Relaxed surfaces of Zn2SiSnSb4 (I-4)

Miller indices refer to the conventional cell with roughly a = 6.2 Å, c = 12.3 Å. A slab's termination, or an adsorbate's site, needn't be the most stable one. Unless it was free, the lattice is the bulk crystal's, which may come from another functional.

A (101) slab (12 Sb, 3 Si, 3 Sn and 6 Zn atoms), relaxed in r2SCAN with the first 10 atoms held:
24
Lattice="6.1866 0 0 -3.0933 6.8908 0 0 0 30.0426" pbc="T T F"
Zn 3.093 4.114 11.846
Sb 1.609 2.067 12.668
Zn 0 6.865 13.228
Sb -1.44 4.752 13.828
Si 0 2.725 14.61
Sb 4.578 0.774 15.242
Sn 3.093 5.476 15.992
Sb 1.44 3.308 16.703
Zn 3.093 1.336 17.374
Sb -1.485 6.18 18.196
Sb 1.861 5.282 7.175
Zn 2.605 2.951 8.069
Sb 1.469 0.444 8.17
Si 0.083 5.523 9.051
Sb -1.556 3.521 9.698
Sn 0.019 1.308 10.452
Sb 1.423 6.08 11.216
Zn -0.067 4.009 18.768
Sb 4.595 1.974 19.442
Si 6.154 0 20.088
Sb 1.7 4.717 20.641
Zn -0.149 5.939 21.884
Sn 3.311 2.668 21.975
Sb 1.099 0.715 22.329

A (110) slab (24 Sb, 6 Si, 6 Sn and 12 Zn atoms), relaxed in r2SCAN:
48
Lattice="8.7491 0 0 0 12.3149 0 0 0 27.4037" pbc="T T F"
Sb 2.842 1.768 6.961
Sb 6.517 6.426 7.776
Zn 1.345 12.295 7.983
Si 4.729 0.809 8.319
Sn 2.342 9.027 8.777
Zn 2.076 3.436 8.924
Sb 8.465 4.737 9.231
Zn 6.603 8.84 9.196
Sb 4.468 4.983 9.333
Sb 4.673 10.77 9.313
Sn 6.327 2.782 9.443
Sb 8.74 10.67 9.399
Sb 2.144 1.675 11.186
Sb 2.237 7.683 11.393
Si 0.046 0.027 11.463
Zn 4.356 0.039 11.498
Zn 0.005 6.144 11.518
Si 4.426 6.27 11.618
Sb 6.583 7.695 11.566
Sb 6.618 1.391 11.84
Zn 2.088 9.204 13.532
Sn 2.208 3.202 13.6
Sb 4.601 4.707 13.696
Sb 8.615 4.772 13.748
Sb 0.134 10.929 13.656
Sb 4.149 10.865 13.708
Sn 6.541 9.359 13.803
Zn 6.661 3.046 13.872
Sb 2.131 7.549 15.564
Si 4.324 0.112 15.786
Sb 2.166 1.538 15.838
Zn 4.394 6.196 15.906
Si 8.703 6.185 15.941
Zn 8.744 12.302 15.886
Sb 6.512 1.526 16.011
Sb 6.605 7.833 16.217
Sb 0.009 4.513 18.005
Sn 2.422 8.94 17.961
Sb 4.076 4.612 18.091
Sb 4.282 11.141 18.07
Zn 2.146 2.683 18.207
Sb 0.285 10.895 18.172
Zn 6.673 9.593 18.48
Sn 6.407 2.869 18.627
Si 4.021 6.966 19.085
Zn 7.405 6.137 19.42
Sb 2.232 0.268 19.628
Sb 5.907 7.926 20.443

A (101) slab (24 Sb, 6 Si, 6 Sn and 12 Zn atoms), relaxed in r2SCAN with the first 22 atoms held:
48
Lattice="7.5532 0 0 -2.486 11.2879 0 0 0 30.8646" pbc="T T F"
Sb -0.058 1.838 11.997
Sb 2.475 7.482 11.997
Zn 5.02 1.137 12.668
Zn 0 6.781 12.668
Sb 3.76 3.33 13.49
Sb -1.259 8.974 13.49
Zn 1.243 2.833 14.05
Zn 3.777 8.477 14.05
Sb -0.095 5.012 14.65
Sb 2.439 10.656 14.65
Si 5.02 4.528 15.432
Si 0 10.172 15.432
Sb 1.365 1.151 16.064
Sb 3.898 6.795 16.064
Sn 6.263 0.579 16.814
Sn 1.243 6.223 16.814
Sb 4.961 2.976 17.525
Sb -0.058 8.62 17.525
Zn 2.486 2.275 18.196
Zn 5.02 7.919 18.196
Sb 1.227 4.467 19.018
Sb 3.76 10.111 19.018
Sb 6.353 2.763 7.659
Sb 1.717 7.296 7.886
Zn 7.045 0.395 8.137
Zn -0.68 7.439 8.824
Zn 4.105 2.122 8.863
Sb 2.295 4.168 8.976
Sb 5.025 9.366 9.116
Si 2.519 8.838 9.805
Si -0.043 3.418 9.899
Sb 1.446 11.267 10.422
Sb -1.194 5.63 10.607
Sn 3.691 5.07 11.27
Sn -1.204 10.733 11.277
Zn 6.213 4.094 19.582
Zn 1.235 9.586 19.614
Sb 2.583 0.566 20.2
Sb 4.863 6.231 20.345
Si 0.11 0.101 20.86
Si 2.389 5.571 21.002
Sb 1.066 7.761 21.528
Sb 6.691 2.429 21.582
Zn 2.985 9.03 22.636
Sn 3.7 1.65 22.655
Sb 1.582 3.761 22.817
Sn -1.49 7.2 22.853
Sb 5.254 10.049 23.098

A (121) slab (16 Sb, 4 Si, 4 Sn and 8 Zn atoms), relaxed in r2SCAN with the first 12 atoms held:
32
Lattice="7.5532 0 0 0.0475 11.5584 0 0 0 24.8583" pbc="T T F"
Sb 6.294 1.533 10.716
Zn 3.777 0.828 10.97
Sb 5.009 5.893 11.39
Zn 2.534 4.957 11.645
Sb 3.946 9.946 11.933
Sn 1.291 9.085 12.319
Sb 2.439 2.454 12.539
Si 7.553 1.656 12.994
Sb 1.274 6.489 13.415
Zn 6.31 5.784 13.669
Sb 7.543 10.85 14.09
Zn 5.067 9.913 14.344
Sb 4.686 4.813 7.267
Sb 4.167 7.684 7.784
Sb 2.877 0.905 8.345
Si 2.778 3.41 8.285
Zn 1.758 7.536 8.727
Sb 1.218 5.063 9.304
Zn 0.588 0.23 9.395
Sn 6.174 4.13 9.615
Sb 7.551 9.162 9.77
Si 5.073 8.196 10.216
Sb 6.265 3.299 14.513
Sn 3.651 2.333 15.149
Sb 5.014 7.391 15.274
Si 2.529 6.713 15.68
Zn 1.785 10.356 16.001
Zn 0.54 3.69 16.22
Sb 4.101 11.388 16.351
Sb 2.82 4.436 16.988
Sb 1.365 8.207 17.457
Sn 6.068 8.551 17.632

A (112) slab (12 Sb, 3 Si, 3 Sn and 6 Zn atoms), relaxed in r2SCAN with the first 8 atoms held:
24
Lattice="7.5532 0 0 0 8.7491 0 0 0 22.3756" pbc="T T F"
Sb 3.898 2.156 10.727
Sb 7.495 4.494 10.706
Sb 7.458 8.63 10.758
Sb 3.76 6.593 10.921
Si 5.02 0 11.669
Sn 1.243 2.187 11.669
Zn 5.02 4.375 11.669
Zn 1.243 6.562 11.669
Sb 6.836 3.206 6.688
Sb 2.583 5.324 6.795
Zn 4.338 3.43 7.336
Sb 6.934 7.464 7.937
Sb 3.074 1.217 8.129
Zn 0.378 1.304 8.107
Si 0.371 5.006 8.179
Sn 4.08 7.265 8.237
Sb 5.078 0.079 14.254
Sb 4.864 4.506 14.285
Sb 1.186 6.551 14.313
Sb 1.267 2.367 14.548
Zn 2.494 0.021 14.628
Zn 6.216 2.371 14.646
Si 2.473 4.512 15.303
Sn 6.215 6.612 15.743

A (114) slab (20 Sb, 5 Si, 5 Sn and 10 Zn atoms), relaxed in r2SCAN with the first 16 atoms held:
40
Lattice="8.7491 0 0 4.3746 10.6987 0 0 0 25.6135" pbc="T T F"
Sb 8.63 9.743 10.837
Si 4.375 7.088 10.92
Zn 8.749 7.088 10.92
Sb 4.494 9.691 10.874
Sb 6.593 2.767 12.175
Zn 6.562 10.648 12.179
Sn 10.936 10.648 12.179
Sb 2.156 2.572 12.313
Zn 4.375 3.51 13.438
Si 8.749 3.51 13.438
Sb 8.868 6.113 13.392
Sb 4.255 6.165 13.355
Sn 6.562 7.071 14.697
Zn 10.936 7.071 14.697
Sb 6.593 9.889 14.693
Sb 10.905 9.694 14.83
Sb 7.017 10.258 6.883
Sb 6.644 0 7.056
Sn 5.777 7.865 7.591
Sb 8.395 2.443 7.818
Zn 11.924 8.381 8.035
Sb 4.376 2.765 8.211
Zn 4.825 10.66 8.436
Si 4.541 0.216 8.549
Sn 2.021 3.429 9.585
Zn 6.59 3.432 9.581
Sb 10.944 6.41 9.606
Sb 6.551 6.185 9.753
Sb 4.201 2.547 15.9
Sb 8.798 2.65 15.911
Zn 4.388 10.683 15.93
Si 8.689 10.647 15.976
Zn 6.467 3.486 16.573
Sb 11.084 6.309 17.269
Sb 6.65 5.978 17.371
Sn 2.166 3.365 17.807
Si 4.589 7.41 17.845
Zn 8.801 7.521 17.865
Sb 5.154 9.784 18.41
Sb 8.086 9.945 18.444

A (211) slab (16 Sb, 4 Si, 4 Sn and 8 Zn atoms), relaxed in r2SCAN with the first 12 atoms held:
32
Lattice="7.5532 0 0 -0.0475 11.5584 0 0 0 24.6375" pbc="T T F"
Zn 2.486 6.602 10.514
Sb 0.011 7.448 10.989
Sn 1.243 2.473 11.189
Sb 6.141 3.358 11.517
Si 7.506 9.903 11.864
Sb 5.067 10.792 12.099
Zn 6.263 5.774 12.539
Sb 3.745 6.455 12.851
Zn 5.02 1.645 13.214
Sb 2.544 2.492 13.689
Sn 3.729 9.075 13.889
Sb 1.074 9.96 14.216
Sb 5.888 4.786 7.28
Sb 4.67 0.909 7.834
Zn 0.729 4.286 7.904
Sb 3.335 8.31 8.533
Zn 6.888 0.238 8.752
Sn 5.765 7.175 8.842
Si 5.042 3.119 9.135
Sb 2.683 4.177 9.483
Zn 3.941 10.598 9.687
Sb 1.334 11.347 10.187
Si 2.446 4.919 14.599
Sb 7.491 5.736 14.88
Zn 1.348 0.791 15.275
Sb 6.487 1.718 15.451
Zn 7.033 8.271 15.453
Si 4.762 0.224 16.45
Sb 4.774 9.189 16.537
Sb 3.412 4.339 16.992
Sn 6.362 4.094 17.05
Sb 2.808 1.486 17.417

A (213) slab (20 Sb, 5 Si, 5 Sn and 10 Zn atoms), relaxed in r2SCAN with the first 14 atoms held:
40
Lattice="7.5532 0 0 2.5336 13.5996 0 0 0 25.3181" pbc="T T F"
Si 5.02 7.508 10.722
Sb 7.495 12.097 10.971
Sn 8.796 9.619 11.295
Sb 1.227 0.467 11.729
Zn 5.02 11.729 11.869
Sb 4.925 2.475 12.105
Zn 6.263 0.24 12.442
Sb 1.365 4.679 12.671
Si 2.486 2.351 13.016
Sb 4.961 6.94 13.265
Sn 6.263 4.462 13.59
Sb 8.78 8.91 14.023
Zn 2.486 6.573 14.163
Sb 4.925 10.918 14.399
Sb 6.42 11.321 6.702
Sb 9.967 12.988 7.365
Sb 4.058 1.561 7.997
Zn 7.008 9.32 8.081
Zn 4.178 11.185 8.081
Si 7.619 12.821 8.475
Sn 1.424 1.17 8.957
Sb 4.014 5.888 9.011
Sb 7.572 3.547 9.453
Zn 4.92 3.483 9.643
Sb 7.485 7.564 9.885
Zn 1.675 5.456 9.979
Sb 3.91 9.854 10.352
Zn 6.262 8.697 14.677
Sb 8.719 13.049 14.99
Si 2.454 10.782 15.316
Sb 2.596 1.588 15.517
Zn 7.585 1.467 15.892
Sb 6.377 3.834 16.405
Sn 6.201 12.608 16.415
Zn 3.747 3.682 16.476
Sb 2.613 5.957 16.798
Si 7.655 6.008 16.995
Sb 6.74 8.318 17.316
Sb 9.237 9.988 17.744
Sn 3.717 8.02 18.492

A (102) slab (20 Sb, 5 Si, 5 Sn and 10 Zn atoms), relaxed in r2SCAN with the first 8 atoms held:
40
Lattice="6.1866 0 0 0 17.4571 0 0 0 23.2398" pbc="T T F"
Sb 1.653 17.435 11.504
Zn 3.093 2.172 11.604
Zn 3.093 6.536 11.604
Sb 1.44 8.618 11.592
Sn 3.093 10.9 11.604
Sb 1.485 13.214 11.585
Si 3.093 15.265 11.604
Sb 1.609 4.334 11.736
Sb 1.292 12.988 6.844
Sb 1.57 4.286 6.983
Sb 1.354 0.223 7.057
Sb 1.186 8.723 7.102
Zn 2.605 6.627 7.696
Zn 2.585 10.861 7.739
Sn 2.584 15.224 7.709
Si 2.731 2.198 7.86
Sb 4.753 10.9 9.283
Zn 0.159 13.045 9.282
Sn 0.02 4.437 9.376
Sb 4.56 6.722 9.416
Si 0.022 8.74 9.371
Zn 0.013 17.347 9.428
Sb 4.655 2.063 9.469
Sb 4.704 15.173 9.541
Sb 4.823 6.536 13.633
Sb 4.582 2.252 13.769
Si 6.161 4.303 13.775
Zn 0.049 13.147 13.816
Sb 4.517 15.166 13.796
Zn 0.083 8.733 13.863
Sb 4.761 10.909 13.904
Sn 0.069 17.416 13.898
Sn 2.715 6.556 15.418
Si 2.68 11.009 15.368
Zn 2.594 2.091 15.504
Zn 2.532 15.231 15.521
Sb 1.181 4.292 16.067
Sb 1.465 8.924 16.202
Sb 1.37 12.952 16.179
Sb 1.375 17.409 16.366
